Relaxed crystal structures

LiGdHg4Cd6Te6Se6 (P1), relaxed in r2SCAN+rVV10:
{"group": "P1", "cell": {"a": 8.927, "b": 13.289, "c": 7.79, "alpha": 106.16, "beta": 90.02, "gamma": 120.17}, "sites": [["Gd", "1a", 0.0039, 0.0012, 0.0181], ["Li", "1a", 0.5072, 0.0121, 0.0286], ["Hg", "1a", -0.0024, 0.3252, -0.0004], ["Hg", "1a", 0.4994, 0.3332, 0.0005], ["Hg", "1a", 0.0196, 0.6676, -0.0126], ["Hg", "1a", 0.4862, 0.6751, -0.0083], ["Se", "1a", 0.0655, 0.0877, 0.3935], ["Se", "1a", 0.5608, 0.0815, 0.3602], ["Se", "1a", 0.059, 0.4136, 0.3645], ["Se", "1a", 0.561, 0.4134, 0.3638], ["Se", "1a", 0.0617, 0.7476, 0.3525], ["Se", "1a", 0.5592, 0.7481, 0.355], ["Cd", "1a", 0.253, 0.3376, 0.4825], ["Cd", "1a", 0.7442, 0.3253, 0.4765], ["Cd", "1a", 0.2436, 0.6593, 0.4673], ["Cd", "1a", 0.7445, 0.6589, 0.4509], ["Cd", "1a", 0.2565, 0.9942, 0.4781], ["Cd", "1a", 0.7351, 0.995, 0.4787], ["Te", "1a", 0.3244, 0.0763, 0.8586], ["Te", "1a", 0.7862, 0.07, 0.8595], ["Te", "1a", 0.3124, 0.4183, 0.8646], ["Te", "1a", 0.813, 0.4128, 0.8608], ["Te", "1a", 0.3245, 0.7696, 0.8479], ["Te", "1a", 0.7998, 0.7332, 0.8384]]}

GdAgHg4Cd6Te6Se6 (P1), relaxed in r2SCAN+rVV10:
{"group": "P1", "cell": {"a": 8.878, "b": 13.305, "c": 7.81, "alpha": 106.45, "beta": 89.89, "gamma": 119.48}, "sites": [["Gd", "1a", -0.0006, -0.0077, 0.0204], ["Ag", "1a", 0.4722, 0.0175, 0.0298], ["Hg", "1a", 0.0084, 0.3115, 0.0006], ["Hg", "1a", 0.5205, 0.3531, 0.0011], ["Hg", "1a", 0.0128, 0.6558, -0.0148], ["Hg", "1a", 0.4892, 0.6848, -0.0036], ["Se", "1a", 0.0635, 0.0894, 0.394], ["Se", "1a", 0.5622, 0.0836, 0.3741], ["Se", "1a", 0.0595, 0.4131, 0.3628], ["Se", "1a", 0.5609, 0.4136, 0.362], ["Se", "1a", 0.0593, 0.7463, 0.3502], ["Se", "1a", 0.5594, 0.7495, 0.3568], ["Cd", "1a", 0.2534, 0.3373, 0.4839], ["Cd", "1a", 0.7443, 0.3262, 0.4745], ["Cd", "1a", 0.2417, 0.6574, 0.4647], ["Cd", "1a", 0.743, 0.6578, 0.4517], ["Cd", "1a", 0.2509, 0.9906, 0.475], ["Cd", "1a", 0.7384, 0.9953, 0.4881], ["Te", "1a", 0.3087, 0.094, 0.8523], ["Te", "1a", 0.7763, 0.0633, 0.8689], ["Te", "1a", 0.3163, 0.4264, 0.8658], ["Te", "1a", 0.8234, 0.4047, 0.8581], ["Te", "1a", 0.3144, 0.7683, 0.8455], ["Te", "1a", 0.7955, 0.7258, 0.837]]}

AgHg4Cd6InTe6Se6 (P1), no spin, relaxed in r2SCAN+rVV10:
{"group": "P1", "cell": {"a": 8.933, "b": 13.375, "c": 7.708, "alpha": 106.73, "beta": 89.97, "gamma": 120.05}, "sites": [["In", "1a", -0.0009, -0.0002, -0.0109], ["Ag", "1a", 0.5067, 0.0134, 0.0295], ["Hg", "1a", 0.0005, 0.33, -0.0107], ["Hg", "1a", 0.4934, 0.3345, 0.0002], ["Hg", "1a", 0.0166, 0.6656, -0.003], ["Hg", "1a", 0.4887, 0.6728, -0.0074], ["Se", "1a", 0.0572, 0.078, 0.3527], ["Se", "1a", 0.5625, 0.0846, 0.3824], ["Se", "1a", 0.057, 0.4123, 0.3588], ["Se", "1a", 0.5617, 0.4161, 0.3666], ["Se", "1a", 0.06, 0.7473, 0.3639], ["Se", "1a", 0.557, 0.7455, 0.3601], ["Cd", "1a", 0.2434, 0.3276, 0.4622], ["Cd", "1a", 0.7444, 0.3264, 0.4697], ["Cd", "1a", 0.2417, 0.6572, 0.4699], ["Cd", "1a", 0.7446, 0.6616, 0.4653], ["Cd", "1a", 0.2442, 0.9918, 0.4694], ["Cd", "1a", 0.74, 0.9902, 0.4684], ["Te", "1a", 0.3137, 0.0788, 0.8608], ["Te", "1a", 0.7977, 0.0748, 0.8593], ["Te", "1a", 0.3115, 0.4167, 0.8508], ["Te", "1a", 0.8065, 0.4126, 0.8591], ["Te", "1a", 0.3192, 0.7634, 0.8545], ["Te", "1a", 0.8107, 0.7448, 0.859]]}

LiGdHg5Cd5Te6Se6 (P1), relaxed in r2SCAN+rVV10:
{"group": "P1", "cell": {"a": 8.984, "b": 13.454, "c": 7.682, "alpha": 107.08, "beta": 90.1, "gamma": 120}, "sites": [["Hg", "1a", 0, 0, 0], ["Li", "1a", 0.5031, 0.0123, 0.0719], ["Hg", "1a", -0.0149, 0.3281, 0.0271], ["Hg", "1a", 0.4875, 0.3261, 0.0285], ["Hg", "1a", 0.0146, 0.6752, 0.0426], ["Hg", "1a", 0.4793, 0.6636, 0.0239], ["Se", "1a", 0.0696, 0.0845, 0.393], ["Se", "1a", 0.5564, 0.0879, 0.4121], ["Se", "1a", 0.0537, 0.4124, 0.4016], ["Se", "1a", 0.5573, 0.4145, 0.4017], ["Se", "1a", 0.0576, 0.7502, 0.4127], ["Se", "1a", 0.5444, 0.7345, 0.4054], ["Cd", "1a", 0.2461, 0.3312, 0.5062], ["Cd", "1a", 0.7439, 0.3327, 0.5136], ["Cd", "1a", 0.2303, 0.6561, 0.5214], ["Cd", "1a", 0.7437, 0.6575, 0.516], ["Cd", "1a", 0.2426, 0.9962, 0.5168], ["Gd", "1a", 0.7388, 0.9869, 0.4884], ["Te", "1a", 0.3216, 0.0754, 0.9029], ["Te", "1a", 0.7829, 0.0731, 0.9016], ["Te", "1a", 0.3004, 0.411, 0.8968], ["Te", "1a", 0.8067, 0.4207, 0.9032], ["Te", "1a", 0.3219, 0.7692, 0.9085], ["Te", "1a", 0.8038, 0.7457, 0.9071]]}

LiGdHg7Cd7Te8Se8 (P1), relaxed in r2SCAN+rVV10:
{"group": "P1", "cell": {"a": 8.97, "b": 17.93, "c": 7.692, "alpha": 107.1, "beta": 90.07, "gamma": 119.98}, "sites": [["Hg", "1a", 0, 0, 0], ["Li", "1a", 0.5075, 0.0114, 0.072], ["Hg", "1a", -0.0101, 0.2447, 0.0143], ["Hg", "1a", 0.4806, 0.2404, 0.0154], ["Hg", "1a", -0.0027, 0.5033, 0.0504], ["Hg", "1a", 0.5055, 0.5045, 0.0458], ["Hg", "1a", 0.0111, 0.7529, 0.0357], ["Hg", "1a", 0.4754, 0.7441, 0.0156], ["Se", "1a", 0.0716, 0.064, 0.391], ["Se", "1a", 0.5591, 0.0672, 0.4113], ["Se", "1a", 0.0552, 0.3081, 0.3898], ["Se", "1a", 0.5577, 0.3105, 0.3912], ["Se", "1a", 0.0592, 0.5629, 0.4164], ["Se", "1a", 0.5569, 0.5602, 0.4114], ["Se", "1a", 0.0565, 0.8109, 0.4076], ["Se", "1a", 0.5451, 0.7996, 0.4005], ["Cd", "1a", 0.2486, 0.2492, 0.501], ["Cd", "1a", 0.7474, 0.2516, 0.5072], ["Cd", "1a", 0.2373, 0.491, 0.5041], ["Cd", "1a", 0.7393, 0.4924, 0.5067], ["Cd", "1a", 0.2366, 0.7464, 0.5258], ["Cd", "1a", 0.7449, 0.7435, 0.5172], ["Cd", "1a", 0.2425, 0.9956, 0.5111], ["Gd", "1a", 0.7388, 0.989, 0.4821], ["Te", "1a", 0.3194, 0.0533, 0.8973], ["Te", "1a", 0.7834, 0.0538, 0.895], ["Te", "1a", 0.3075, 0.3121, 0.8913], ["Te", "1a", 0.8042, 0.3125, 0.8963], ["Te", "1a", 0.3015, 0.5558, 0.8964], ["Te", "1a", 0.8106, 0.5621, 0.8988], ["Te", "1a", 0.3242, 0.8287, 0.9125], ["Te", "1a", 0.804, 0.8091, 0.9068]]}

LiGdHg7Cd7Te8Se8 (P1), relaxed in HSEsol:
{"group": "P1", "cell": {"a": 8.938, "b": 17.777, "c": 7.679, "alpha": 107.01, "beta": 90.08, "gamma": 120.16}, "sites": [["Hg", "1a", 0, 0, 0], ["Li", "1a", 0.5048, 0.0114, 0.0622], ["Hg", "1a", -0.0076, 0.2468, 0.0131], ["Hg", "1a", 0.4851, 0.2429, 0.0126], ["Hg", "1a", -0.0037, 0.5024, 0.0348], ["Hg", "1a", 0.5022, 0.5032, 0.031], ["Hg", "1a", 0.0114, 0.7538, 0.0257], ["Hg", "1a", 0.4809, 0.7474, 0.0073], ["Se", "1a", 0.0716, 0.0645, 0.384], ["Se", "1a", 0.5577, 0.0671, 0.4029], ["Se", "1a", 0.0567, 0.3102, 0.3845], ["Se", "1a", 0.5589, 0.312, 0.3847], ["Se", "1a", 0.0589, 0.5627, 0.4001], ["Se", "1a", 0.5567, 0.5603, 0.396], ["Se", "1a", 0.0576, 0.8116, 0.3951], ["Se", "1a", 0.5466, 0.8015, 0.3889], ["Cd", "1a", 0.2498, 0.2508, 0.495], ["Cd", "1a", 0.7471, 0.2519, 0.4997], ["Cd", "1a", 0.2402, 0.4942, 0.4973], ["Cd", "1a", 0.742, 0.4952, 0.4987], ["Cd", "1a", 0.2369, 0.7467, 0.5146], ["Cd", "1a", 0.7451, 0.7439, 0.5034], ["Cd", "1a", 0.2434, 0.9968, 0.5069], ["Gd", "1a", 0.7414, 0.9925, 0.4842], ["Te", "1a", 0.3166, 0.0548, 0.8904], ["Te", "1a", 0.7869, 0.0556, 0.8949], ["Te", "1a", 0.3069, 0.3113, 0.8837], ["Te", "1a", 0.805, 0.3118, 0.8875], ["Te", "1a", 0.3032, 0.5582, 0.8873], ["Te", "1a", 0.81, 0.5626, 0.8889], ["Te", "1a", 0.3233, 0.8281, 0.8998], ["Te", "1a", 0.8049, 0.8088, 0.8919]]}

GdCuHg6Cd8Te8Se8 (Pm), relaxed in r2SCAN+rVV10:
{"group": "Pm", "cell": {"a": 7.738, "b": 8.932, "c": 14.729, "beta": 100.37}, "sites": [["Gd", "1a", 0, 0, 0], ["Cu", "1b", 0.001, 0.5, 0.0084], ["Hg", "1a", 0.4963, 0, 0.5044], ["Hg", "1b", 0.495, 0.5, 0.5119], ["Hg", "2c", 0.23, 0.2669, 0.2606], ["Hg", "2c", 0.7436, 0.2491, 0.7688], ["Cd", "1a", 0.2232, 0, 0.7579], ["Cd", "1a", 0.7075, 0, 0.2626], ["Cd", "1b", 0.2193, 0.5, 0.7696], ["Cd", "1b", 0.72, 0.5, 0.2641], ["Cd", "2c", 0.4666, 0.2646, 0.0169], ["Cd", "2c", 0.9651, 0.2509, 0.5178], ["Te", "1a", 0.0371, 0, 0.2025], ["Te", "1a", 0.5476, 0, 0.6983], ["Te", "1b", 0.0239, 0.5, 0.1827], ["Te", "1b", 0.542, 0.5, 0.7039], ["Te", "2c", 0.288, 0.2507, 0.4518], ["Te", "2c", 0.7963, 0.2769, 0.96], ["Se", "1a", 0.3235, 0, 0.9455], ["Se", "1a", 0.8013, 0, 0.4477], ["Se", "1b", 0.2717, 0.5, 0.9536], ["Se", "1b", 0.7976, 0.5, 0.4494], ["Se", "2c", 0.0462, 0.2504, 0.7022], ["Se", "2c", 0.5392, 0.2516, 0.2014]]}

LiGdHg7Cd7Te8Se8 (Pm), relaxed in r2SCAN+rVV10:
{"group": "Pm", "cell": {"a": 7.569, "b": 8.969, "c": 14.819, "beta": 100.7}, "sites": [["Li", "1a", 0, 0, 0], ["Gd", "1a", 0.078, 0, 0.2205], ["Hg", "1a", 0.5043, 0, 0.4823], ["Hg", "1b", 0.0461, 0.5, 0.0138], ["Hg", "1b", 0.5837, 0.5, 0.551], ["Hg", "2c", 0.3559, 0.2857, 0.2601], ["Hg", "2c", 0.8313, 0.2356, 0.7629], ["Cd", "1a", 0.3606, 0, 0.7602], ["Cd", "1b", 0.3475, 0.5, 0.7683], ["Cd", "1b", 0.8624, 0.5, 0.253], ["Cd", "2c", 0.0829, 0.2536, 0.511], ["Cd", "2c", 0.5721, 0.2404, 0.0144], ["Te", "1a", 0.0448, 0, 0.833], ["Te", "1a", 0.5237, 0, 0.3026], ["Te", "1b", 0.012, 0.5, 0.8232], ["Te", "1b", 0.5693, 0.5, 0.3471], ["Te", "2c", 0.2297, 0.2329, 0.0728], ["Te", "2c", 0.7512, 0.229, 0.5712], ["Se", "1a", 0.2475, 0, 0.5774], ["Se", "1a", 0.7531, 0, 0.0867], ["Se", "1b", 0.2509, 0.5, 0.583], ["Se", "1b", 0.7333, 0.5, 0.0751], ["Se", "2c", 0.0338, 0.2538, 0.3262], ["Se", "2c", 0.522, 0.2499, 0.8299]]}
